Relaxed surfaces of MnGaNi2 (Fm-3m)

Miller indices refer to the conventional cell with roughly a = 5.8 Å. A slab's termination, or an adsorbate's site, needn't be the most stable one. Unless it was free, the lattice is the bulk crystal's, which may come from another functional.

A (110) slab (4 Ga, 4 Mn and 8 Ni atoms, net moment 17.8 μB), relaxed in RPBE:
16
Lattice="4.1483 0 0 0 5.8666 0 0 0 20.5025" pbc="T T F"
Ga 0 2.933 7.018
Mn 0 0 7.059
Ni 2.074 1.547 7.265
Ni 2.074 4.319 7.265
Ga 2.074 0 9.217
Ni 0 1.479 9.182
Ni 0 4.388 9.182
Mn 2.074 2.933 9.275
Mn 0 0 11.228
Ni 2.074 1.455 11.321
Ga 0 2.933 11.286
Ni 2.074 4.412 11.321
Ni 0 1.386 13.237
Ni 0 4.481 13.237
Mn 2.074 2.933 13.443
Ga 2.074 0 13.484

A (110) slab with H added as an adsorbate (8 Ga, 1 H, 8 Mn and 16 Ni atoms, net moment 35.3 μB), relaxed in RPBE with the first 16 atoms held:
33
Lattice="4.1483 5.8666 0 -4.1483 5.8666 0 0 0 20.5025" pbc="T T F"
Mn 0 0 5.809
Ga 0 2.933 5.768
Mn 0 5.867 5.809
Ga 0 8.8 5.768
Ni -2.074 4.319 6.015
Ni 2.074 4.319 6.015
Ni -2.074 7.414 6.015
Ni 2.074 7.414 6.015
Ni 0 1.479 7.932
Ni 0 4.388 7.932
Ni 0 7.345 7.932
Ni 0 10.255 7.932
Mn -2.074 2.933 8.025
Mn 2.074 2.933 8.025
Ga -2.074 5.867 7.967
Ga 2.074 5.867 7.967
Mn 0 0.015 9.988
Ga 0 2.933 9.988
Mn 0 5.851 9.989
Ni -2.076 4.404 10.069
Ni 2.077 4.404 10.069
Ni -2.072 7.329 10.069
Ni 2.073 7.329 10.069
Ga 0.001 8.8 10.055
Ni 0.002 1.465 12.004
Ni 0.002 4.402 12.004
Ni 0.003 7.226 11.987
Ni 0.003 10.374 11.987
Ga -2.072 5.867 12.211
Ga 2.077 5.867 12.211
Mn -2.035 8.8 12.221
Mn 2.041 8.8 12.222
H -0.013 2.933 12.909

A (110) slab with CH3 added as an adsorbate (1 C, 8 Ga, 3 H, 8 Mn and 16 Ni atoms, net moment 35.1 μB), relaxed in RPBE with the first 16 atoms held:
36
Lattice="4.1483 5.8666 0 -4.1483 5.8666 0 0 0 20.5025" pbc="T T F"
Mn 0 0 5.809
Ga 0 2.933 5.768
Mn 0 5.867 5.809
Ga 0 8.8 5.768
Ni -2.074 4.319 6.015
Ni 2.074 4.319 6.015
Ni -2.074 7.414 6.015
Ni 2.074 7.414 6.015
Ni 0 1.479 7.932
Ni 0 4.388 7.932
Ni 0 7.345 7.932
Ni 0 10.255 7.932
Mn -2.074 2.933 8.025
Mn 2.074 2.933 8.025
Ga -2.074 5.867 7.967
Ga 2.074 5.867 7.967
Ga 0.013 2.933 10.049
Mn 0.001 5.911 10.007
Ga -0.005 8.8 10.008
Mn 0.001 11.689 10.007
Ni -2.065 4.402 10.057
Ni 2.063 4.41 10.058
Ni -2.085 7.323 10.058
Ni 2.083 7.332 10.057
Ni 0.013 1.346 11.98
Ni 0.013 4.521 11.98
Ni 0.006 7.382 12.058
Ni 0.006 10.218 12.058
Mn -1.955 2.933 12.156
Mn 2.02 2.933 12.177
Ga -2.071 5.85 12.169
Ga 2.077 5.883 12.169
C -0.477 8.8 13.753
H 0.064 7.917 14.153
H 0.064 9.683 14.153
H -1.455 8.8 14.283

A (110) slab with CH3 added as an adsorbate (1 C, 8 Ga, 3 H, 8 Mn and 16 Ni atoms, net moment 34.9 μB), relaxed in RPBE with the first 16 atoms held:
36
Lattice="4.1483 5.8666 0 -4.1483 5.8666 0 0 0 20.5025" pbc="T T F"
Mn 0 0 5.809
Ga 0 2.933 5.768
Mn 0 5.867 5.809
Ga 0 8.8 5.768
Ni -2.074 4.319 6.015
Ni 2.074 4.319 6.015
Ni -2.074 7.414 6.015
Ni 2.074 7.414 6.015
Ni 0 1.479 7.932
Ni 0 4.388 7.932
Ni 0 7.345 7.932
Ni 0 10.255 7.932
Mn -2.074 2.933 8.025
Mn 2.074 2.933 8.025
Ga -2.074 5.867 7.967
Ga 2.074 5.867 7.967
Ga 0.008 2.933 10.037
Mn -0.003 5.867 9.974
Mn 4.146 5.866 9.974
Ga -0.014 8.8 10.037
Ni -2.077 4.401 10.055
Ni 2.071 4.385 10.093
Ni -2.077 7.347 10.094
Ni 2.072 7.332 10.056
Ni 0.007 1.38 11.974
Ni 0.006 4.484 11.974
Ni -0.019 7.25 11.975
Ni -0.019 10.347 11.977
Ga -2.081 5.839 12.202
Ga 2.067 5.891 12.201
Mn 2.067 8.8 12.167
Mn 2.064 2.934 12.424
C 2.018 2.891 14.466
H 1.065 2.464 14.808
H -1.301 8.131 14.826
H 2.128 3.908 14.865

A (110) slab with CH3 added as an adsorbate (1 C, 8 Ga, 3 H, 8 Mn and 16 Ni atoms, net moment 35.2 μB), relaxed in RPBE with the first 16 atoms held:
36
Lattice="4.1483 5.8666 0 -4.1483 5.8666 0 0 0 20.5025" pbc="T T F"
Mn 0 0 5.809
Ga 0 2.933 5.768
Mn 0 5.867 5.809
Ga 0 8.8 5.768
Ni -2.074 4.319 6.015
Ni 2.074 4.319 6.015
Ni -2.074 7.414 6.015
Ni 2.074 7.414 6.015
Ni 0 1.479 7.932
Ni 0 4.388 7.932
Ni 0 7.345 7.932
Ni 0 10.255 7.932
Mn -2.074 2.933 8.025
Mn 2.074 2.933 8.025
Ga -2.074 5.867 7.967
Ga 2.074 5.867 7.967
Mn 0 0.023 10.013
Ga 0 2.931 10.018
Mn 0 5.867 9.968
Ga 0 8.791 10.034
Ni -2.082 4.399 10.061
Ni 2.082 4.399 10.061
Ni -2.085 7.333 10.074
Ni 2.085 7.333 10.074
Ni 0 4.499 11.941
Ni 0 7.25 11.988
Ni 0 10.309 11.971
Ni 0 1.517 12.097
Mn -2.083 2.946 12.22
Mn 2.083 2.946 12.22
Ga -2.091 5.86 12.169
Ga 2.091 5.86 12.169
C 0 2.317 13.986
H -0.872 2.894 14.35
H 0.872 2.894 14.35
H 0 1.36 14.529

A (110) slab (8 Ga, 8 Mn and 16 Ni atoms, net moment 35.7 μB), relaxed in RPBE with the first 16 atoms held:
32
Lattice="4.1483 5.8666 0 -4.1483 5.8666 0 0 0 20.5025" pbc="T T F"
Mn 0 0 5.809
Ga 0 2.933 5.768
Mn 0 5.867 5.809
Ga 0 8.8 5.768
Ni -2.074 4.319 6.015
Ni 2.074 4.319 6.015
Ni -2.074 7.414 6.015
Ni 2.074 7.414 6.015
Ni 0 1.479 7.932
Ni 0 4.388 7.932
Ni 0 7.345 7.932
Ni 0 10.255 7.932
Mn -2.074 2.933 8.025
Mn 2.074 2.933 8.025
Ga -2.074 5.867 7.967
Ga 2.074 5.867 7.967
Ga 0.002 2.933 10.038
Mn -4.146 5.865 9.978
Mn 0.002 5.869 9.978
Ga 0.002 8.8 10.035
Ni -2.071 4.411 10.068
Ni 2.075 4.411 10.068
Ni -2.073 7.322 10.068
Ni 2.077 7.322 10.068
Ni 0.004 1.376 11.985
Ni 0.004 4.491 11.985
Ni 0.004 7.25 11.986
Ni 0.004 10.349 11.986
Mn -2.067 2.933 12.188
Ga -2.07 5.866 12.235
Ga 2.078 5.867 12.235
Mn -2.073 8.8 12.189
